Relaxed structures from a DFT study of Ag on Pd's site beside a vacancy of Se in free-standing monolayer PdSe2 (pentagonal)

They can include metastable forms and reference structures, such as a clean host or a free molecule. Learned potentials proposed many of the starting structures, and made any amorphous part.

A slab (AgPd23Se47, charge -1), relaxed in rev-vdW-DF2:
71
Lattice="17.0348 11.7633 0 -17.0348 11.7633 0 0 0 18" pbc="T T F"
Se -14.208 9.927 7.854
Se -12.729 13.333 8.103
Se -8.507 10.217 8.247
Se 4.434 18.95 8.213
Se -6.954 13.196 8.334
Se 2.834 16.061 8.335
Se -1.225 19.07 8.343
Se 4.367 7.235 8.428
Se -6.874 7.275 8.379
Se 10.062 7.294 8.4
Se 2.798 10.23 8.407
Se 8.499 10.212 8.416
Se 14.238 10.269 8.373
Se -1.245 13.174 8.434
Se 4.443 13.15 8.357
Se 10.149 13.17 8.406
Se -8.586 16.13 8.352
Se -2.849 16.117 8.368
Se 8.565 16.093 8.391
Se -1.097 1.443 8.48
Se -2.827 10.233 8.468
Se -2.667 4.352 8.615
Se -1.191 7.31 8.607
Se 2.356 4.23 8.794
Pd -11.99 9.459 8.795
Pd -9.22 12.463 8.94
Ag -14.881 12.379 8.966
Pd -9.117 6.581 9.089
Pd -6.308 9.533 9.121
Pd 5.03 9.504 9.138
Pd 10.738 9.526 9.148
Pd -6.352 15.423 9.128
Pd 5.076 15.382 9.109
Pd 2.217 18.306 9.066
Pd -3.462 18.363 9.107
Pd -0.579 21.306 9.126
Pd 4.828 3.637 9.225
Pd -0.358 3.744 9.16
Pd 7.835 6.568 9.186
Pd -3.486 12.48 9.173
Pd 2.222 12.481 9.165
Pd 7.912 12.46 9.163
Pd 13.64 12.502 9.172
Pd -0.629 15.426 9.16
Pd 10.792 15.404 9.184
Pd -3.417 6.589 9.292
Pd 2.17 6.644 9.307
Pd -0.61 9.567 9.306
Se -11.502 11.749 9.495
Se -9.808 8.844 9.746
Se -9.922 14.664 9.745
Se 1.717 20.614 9.69
Se 5.686 17.638 9.832
Se 7.236 8.807 9.943
Se 5.673 11.746 9.891
Se -5.736 11.784 9.881
Se 11.406 11.758 9.907
Se -4.118 14.727 9.893
Se 1.609 14.724 9.922
Se 7.292 14.7 9.91
Se -5.693 17.657 9.891
Se 0.002 17.674 9.889
Se -4.055 20.603 9.874
Se -4.026 2.928 10.019
Se -5.671 5.88 9.959
Se 5.583 5.872 9.993
Se -4.107 8.841 9.972
Se 0.007 11.816 9.999
Se 0.051 5.898 10.146
Se 1.639 8.904 10.057
Se 17.02 11.759 10.066

A slab (AgPd59Se119, charge -1), relaxed in r2SCAN+rVV10:
179
Lattice="33.8549 0 0 0 29.2301 0 0 0 18" pbc="T T F"
Se 2.766 27.401 7.819
Se 4.266 1.553 8.04
Se 10.041 24.772 8.149
Se 8.426 27.693 8.098
Se 9.99 1.423 8.196
Se 10.047 18.913 8.243
Se 8.438 21.831 8.219
Se 14.096 21.849 8.234
Se 4.39 24.669 8.15
Se 15.699 24.784 8.238
Se 14.087 27.706 8.229
Se 15.68 1.405 8.283
Se 8.36 4.329 8.285
Se 14.067 4.315 8.302
Se 9.975 7.231 8.346
Se 15.676 7.238 8.341
Se 14.072 10.146 8.339
Se 4.397 13.083 8.322
Se 10.035 13.063 8.311
Se 15.692 13.074 8.329
Se 8.433 15.983 8.291
Se 14.088 15.992 8.293
Se 4.404 18.904 8.325
Se 15.702 18.925 8.271
Se 21.357 18.933 8.346
Se 2.796 21.798 8.311
Se 19.752 21.858 8.302
Se 25.404 21.868 8.348
Se 21.358 24.79 8.312
Se 27.015 24.8 8.34
Se 32.676 24.805 8.338
Se 19.756 27.714 8.31
Se 21.362 1.409 8.361
Se 27.045 1.427 8.438
Se 19.757 4.324 8.371
Se 4.323 7.181 8.389
Se 21.361 7.243 8.423
Se 8.397 10.126 8.357
Se 2.746 10.169 8.39
Se 19.75 10.159 8.395
Se 21.358 13.082 8.41
Se 2.789 16.007 8.362
Se 19.749 16.003 8.353
Se 25.397 16.008 8.434
Se 27.003 18.937 8.403
Se 32.637 18.934 8.407
Se 31.053 21.872 8.356
Se 25.425 27.735 8.356
Se 31.104 27.762 8.365
Se 32.793 1.441 8.506
Se 25.452 4.337 8.489
Se 25.412 10.164 8.509
Se 27.01 13.084 8.514
Se 32.624 13.087 8.503
Se 31.02 16.012 8.462
Se 27.042 7.241 8.568
Se 31.036 10.171 8.585
Se 31.211 4.337 8.685
Se 32.674 7.266 8.679
Pd 4.993 26.936 8.707
Pd 7.746 0.691 8.822
Se 2.324 4.197 8.788
Ag 2.134 0.612 8.94
Pd 7.836 24.077 8.929
Pd 10.633 27.007 8.905
Pd 13.449 0.697 8.989
Pd 10.59 3.62 9.025
Pd 10.652 15.3 9.044
Pd 7.844 18.223 9.037
Pd 13.482 18.232 9.02
Pd 5.032 21.131 9.046
Pd 10.659 21.153 8.969
Pd 16.306 21.162 9.015
Pd 2.203 24.037 9.039
Pd 13.475 24.084 8.966
Pd 19.132 24.09 9.041
Pd 16.299 27.011 9.009
Pd 19.13 0.704 9.073
Pd 24.81 0.716 9.149
Pd 16.286 3.622 9.068
Pd 7.76 6.517 9.123
Pd 13.449 6.534 9.074
Pd 19.127 6.544 9.13
Pd 4.972 9.444 9.088
Pd 10.622 9.452 9.097
Pd 16.29 9.462 9.104
Pd 7.82 12.371 9.083
Pd 13.471 12.38 9.079
Pd 19.127 12.39 9.13
Pd 5.016 15.306 9.085
Pd 16.301 15.31 9.07
Pd 2.201 18.233 9.137
Pd 19.131 18.24 9.077
Pd 24.78 18.249 9.147
Pd 21.961 21.171 9.085
Pd 27.614 21.181 9.123
Pd 33.252 21.172 9.14
Pd 24.794 24.101 9.088
Pd 30.452 24.112 9.086
Pd 21.968 27.017 9.079
Pd 27.64 27.027 9.101
Pd 33.301 27.032 9.126
Pd 30.503 0.744 9.181
Pd 4.783 3.603 9.164
Pd 21.969 3.626 9.15
Pd 33.514 3.738 9.185
Pd 24.801 6.55 9.249
Pd 21.955 9.47 9.193
Pd 2.206 12.415 9.156
Pd 24.779 12.397 9.233
Pd 21.954 15.32 9.151
Pd 27.602 15.33 9.234
Pd 33.239 15.329 9.21
Pd 30.422 18.256 9.178
Pd 27.668 3.631 9.261
Pd 2.154 6.6 9.306
Pd 27.613 9.476 9.32
Pd 30.418 12.408 9.3
Pd 30.472 6.552 9.392
Pd 33.257 9.512 9.361
Se 5.482 29.215 9.395
Se 7.183 26.329 9.606
Se 11.209 0.001 9.682
Se 7.057 2.871 9.657
Se 12.869 20.47 9.749
Se 5.642 23.382 9.737
Se 11.247 23.398 9.69
Se 1.729 26.336 9.668
Se 12.838 26.311 9.707
Se 16.898 0.003 9.785
Se 12.811 2.907 9.766
Se 18.499 2.922 9.839
Se 11.224 5.832 9.819
Se 16.896 5.843 9.845
Se 12.839 8.754 9.843
Se 5.603 11.68 9.83
Se 11.251 11.686 9.833
Se 7.229 14.605 9.828
Se 12.864 14.615 9.814
Se 5.641 17.534 9.836
Se 11.264 17.541 9.772
Se 16.904 17.549 9.808
Se 7.256 20.461 9.781
Se 18.513 20.476 9.805
Se 16.903 23.396 9.764
Se 22.57 23.404 9.831
Se 18.509 26.316 9.791
Se 24.186 26.328 9.84
Se 29.864 26.345 9.839
Se 22.579 0.005 9.86
Se 28.28 0.003 9.897
Se 24.18 2.926 9.935
Se 5.527 5.829 9.929
Se 22.565 5.845 9.94
Se 7.165 8.745 9.878
Se 18.5 8.769 9.881
Se 16.9 11.694 9.856
Se 1.619 14.645 9.929
Se 18.507 14.625 9.858
Se 24.159 14.637 9.949
Se 22.556 17.56 9.888
Se 33.851 17.561 9.938
Se 1.615 20.467 9.895
Se 24.173 20.49 9.864
Se 29.83 20.505 9.89
Se 0.009 23.412 9.873
Se 28.236 23.418 9.853
Se 24.158 8.776 9.992
Se 22.551 11.703 9.953
Se 0.027 11.751 10.033
Se 29.815 14.655 10.015
Se 28.207 17.575 9.951
Se 33.85 0.003 10.079
Se 29.881 2.909 10.057
Se 28.244 5.835 10.086
Se 29.82 8.789 10.104
Se 1.652 8.855 10.05
Se 28.205 11.717 10.066
Se 0.06 5.871 10.181

A slab (AgPd23Se47, charge -2, net moment 1 μB), relaxed in rev-vdW-DF2:
71
Lattice="17.0348 11.7633 0 -17.0348 11.7633 0 0 0 18" pbc="T T F"
Se -12.373 13.217 7.951
Se -1.293 1.429 8.184
Se 2.837 4.289 8.187
Se 14.219 10.311 8.215
Se -2.921 4.381 8.347
Se 4.467 7.282 8.294
Se -1.269 19.005 8.334
Se -1.268 7.301 8.387
Se 10.123 7.292 8.36
Se 2.824 10.235 8.375
Se -14.238 10.299 8.365
Se 8.506 10.257 8.41
Se -6.876 13.177 8.43
Se 4.442 13.183 8.442
Se -8.496 16.111 8.359
Se -2.84 16.089 8.423
Se 2.832 16.111 8.445
Se 4.394 19.101 8.445
Se -6.927 7.302 8.531
Se -8.512 10.231 8.454
Se -2.869 10.231 8.489
Se -1.242 13.154 8.458
Se 10.113 13.187 8.468
Se 8.503 16.133 8.51
Ag -16.223 11.921 8.768
Pd -0.61 21.291 8.902
Pd 5.084 3.643 8.961
Pd -0.67 3.668 8.951
Pd 2.238 6.54 9.007
Pd 7.894 6.586 9.112
Pd 5.049 9.517 9.125
Pd 10.743 9.535 9.115
Pd -9.122 12.49 9.144
Pd 13.59 12.475 9.136
Pd -3.478 18.34 9.118
Pd -3.474 6.597 9.217
Pd -0.626 9.516 9.183
Pd -12.004 9.601 9.155
Pd 2.219 12.461 9.195
Pd 7.887 12.477 9.227
Pd -6.289 15.425 9.191
Pd -0.618 15.394 9.21
Pd 5.051 15.416 9.227
Pd 2.179 18.354 9.181
Pd -9.164 6.613 9.265
Pd -6.301 9.54 9.281
Pd -3.461 12.471 9.256
Pd 10.732 15.412 9.254
Se 1.519 2.764 9.536
Se -11.444 11.909 9.713
Se 0.04 5.815 9.798
Se 5.65 5.864 9.846
Se -4.025 20.627 9.77
Se 1.542 20.63 9.829
Se -4.042 2.948 9.944
Se 1.609 8.758 9.86
Se 7.265 8.806 9.9
Se 11.389 11.743 9.94
Se -9.772 14.732 9.877
Se -5.702 17.679 9.937
Se -0.047 17.656 9.931
Se -5.672 5.875 10.033
Se -4.073 8.831 10.049
Se -9.802 8.872 9.977
Se 0.007 11.739 9.974
Se 5.658 11.741 9.957
Se -5.691 11.788 10.018
Se -4.078 14.723 10.001
Se 1.607 14.698 9.98
Se 7.265 14.709 10.021
Se 5.629 17.678 9.979

A slab (AgPd59Se119, charge -2, net moment 1 μB), relaxed in r2SCAN+rVV10:
179
Lattice="33.8549 0 0 0 29.2301 0 0 0 18" pbc="T T F"
Se 4.645 1.453 7.898
Se 32.577 1.401 8.143
Se 2.822 4.255 8.144
Se 4.455 7.229 8.25
Se 32.588 24.733 8.219
Se 31.038 27.779 8.154
Se 30.956 4.335 8.302
Se 32.605 7.242 8.319
Se 2.808 10.161 8.301
Se 31.022 21.833 8.304
Se 4.37 24.826 8.348
Se 26.961 24.772 8.344
Se 2.776 27.758 8.273
Se 10.107 1.419 8.405
Se 8.49 4.319 8.37
Se 10.088 7.254 8.438
Se 8.464 10.164 8.423
Se 30.991 10.162 8.424
Se 4.426 13.092 8.362
Se 32.618 13.073 8.402
Se 2.809 16.007 8.385
Se 31.011 15.994 8.415
Se 4.411 18.94 8.405
Se 26.971 18.918 8.415
Se 32.617 18.905 8.363
Se 2.814 21.849 8.352
Se 25.362 21.858 8.398
Se 8.47 27.71 8.383
Se 25.363 27.729 8.419
Se 15.715 1.408 8.549
Se 26.98 1.394 8.455
Se 14.107 4.323 8.546
Se 25.37 4.329 8.526
Se 26.981 7.231 8.533
Se 14.102 10.168 8.542
Se 25.369 10.159 8.545
Se 10.069 13.099 8.469
Se 15.706 13.092 8.549
Se 26.978 13.071 8.505
Se 8.454 16.018 8.461
Se 14.094 16.016 8.528
Se 19.73 16.01 8.534
Se 25.368 16.001 8.478
Se 15.695 18.942 8.525
Se 21.332 18.931 8.498
Se 10.053 18.95 8.481
Se 8.451 21.869 8.455
Se 14.09 21.866 8.517
Se 19.725 21.864 8.502
Se 10.052 24.801 8.454
Se 15.697 24.792 8.527
Se 21.33 24.785 8.49
Se 14.099 27.71 8.527
Se 19.729 27.717 8.533
Se 21.342 1.401 8.553
Se 19.736 4.326 8.583
Se 15.716 7.248 8.564
Se 21.348 7.239 8.593
Se 19.736 10.164 8.582
Se 21.342 13.081 8.559
Ag 0.833 0.158 8.686
Pd 33.245 27.003 8.814
Pd 5.056 3.622 8.919
Pd 33.198 3.633 8.895
Pd 2.231 6.499 8.943
Pd 30.394 24.068 9.012
Pd 5.002 27.078 9.049
Pd 7.868 0.722 9.084
Pd 30.431 0.696 9.079
Pd 7.854 6.543 9.121
Pd 5.017 9.458 9.067
Pd 33.23 9.455 9.095
Pd 2.21 12.381 9.103
Pd 2.194 18.235 9.142
Pd 30.405 18.229 9.147
Pd 33.23 21.145 9.089
Pd 5.018 21.173 9.148
Pd 27.581 21.161 9.131
Pd 2.162 24.086 9.066
Pd 27.6 27.004 9.078
Pd 24.773 0.705 9.246
Pd 10.684 3.639 9.207
Pd 27.599 3.612 9.225
Pd 30.415 6.545 9.154
Pd 10.666 9.478 9.228
Pd 7.843 12.39 9.178
Pd 30.415 12.39 9.203
Pd 5.019 15.314 9.155
Pd 10.66 15.326 9.244
Pd 27.588 15.312 9.223
Pd 33.234 15.301 9.152
Pd 7.834 18.249 9.212
Pd 24.765 18.239 9.213
Pd 10.658 21.177 9.241
Pd 21.947 21.165 9.233
Pd 7.823 24.112 9.168
Pd 24.763 24.087 9.164
Pd 10.665 27.024 9.214
Pd 13.493 0.709 9.278
Pd 19.13 0.707 9.317
Pd 16.315 3.631 9.325
Pd 21.955 3.623 9.324
Pd 24.773 6.547 9.318
Pd 13.49 6.554 9.288
Pd 19.13 6.552 9.348
Pd 16.31 9.478 9.326
Pd 21.952 9.471 9.34
Pd 27.594 9.464 9.273
Pd 13.484 12.4 9.284
Pd 19.127 12.398 9.324
Pd 24.77 12.393 9.293
Pd 16.305 15.325 9.3
Pd 21.948 15.319 9.286
Pd 13.478 18.248 9.273
Pd 19.123 18.244 9.278
Pd 16.304 21.171 9.28
Pd 13.477 24.096 9.268
Pd 19.123 24.091 9.271
Pd 16.309 27.015 9.296
Pd 21.951 27.009 9.253
Se 1.528 2.754 9.477
Se 5.553 0.14 9.625
Se 0.042 5.78 9.714
Se 1.54 26.346 9.721
Se 29.867 26.339 9.688
Se 7.215 2.942 9.841
Se 5.606 5.834 9.799
Se 1.599 8.711 9.765
Se 33.794 23.4 9.79
Se 29.855 2.924 9.884
Se 7.203 8.752 9.882
Se 0.011 11.667 9.876
Se 5.613 11.679 9.875
Se 1.598 14.602 9.888
Se 7.217 14.611 9.944
Se 5.608 17.546 9.931
Se 33.835 17.537 9.893
Se 28.201 17.553 9.941
Se 1.588 20.475 9.871
Se 24.179 20.48 9.95
Se 29.808 20.477 9.864
Se 5.585 23.431 9.87
Se 28.197 23.401 9.854
Se 24.19 26.315 9.945
Se 7.189 26.358 9.869
Se 28.251 29.198 9.893
Se 11.251 0.029 9.97
Se 12.869 2.932 10.04
Se 24.183 2.925 10.047
Se 28.244 5.822 9.995
Se 11.254 5.866 9.992
Se 12.861 8.779 10.036
Se 29.829 8.772 9.976
Se 11.255 11.707 10.006
Se 28.221 11.691 10.009
Se 12.864 14.628 10.032
Se 24.173 14.634 10.028
Se 29.815 14.625 9.96
Se 11.253 17.558 10.008
Se 16.909 17.558 10.047
Se 22.562 17.555 10.014
Se 7.215 20.484 9.956
Se 12.864 20.478 10.024
Se 18.523 20.477 10.029
Se 11.245 23.413 9.992
Se 16.909 23.398 10.04
Se 22.568 23.392 9.982
Se 12.862 26.322 10.025
Se 18.526 26.316 10.047
Se 22.573 29.223 10.037
Se 16.913 0.009 10.069
Se 18.526 2.931 10.095
Se 22.57 5.843 10.098
Se 16.911 5.858 10.095
Se 18.519 8.782 10.102
Se 24.174 8.779 10.084
Se 16.909 11.71 10.08
Se 22.564 11.704 10.081
Se 18.52 14.633 10.064
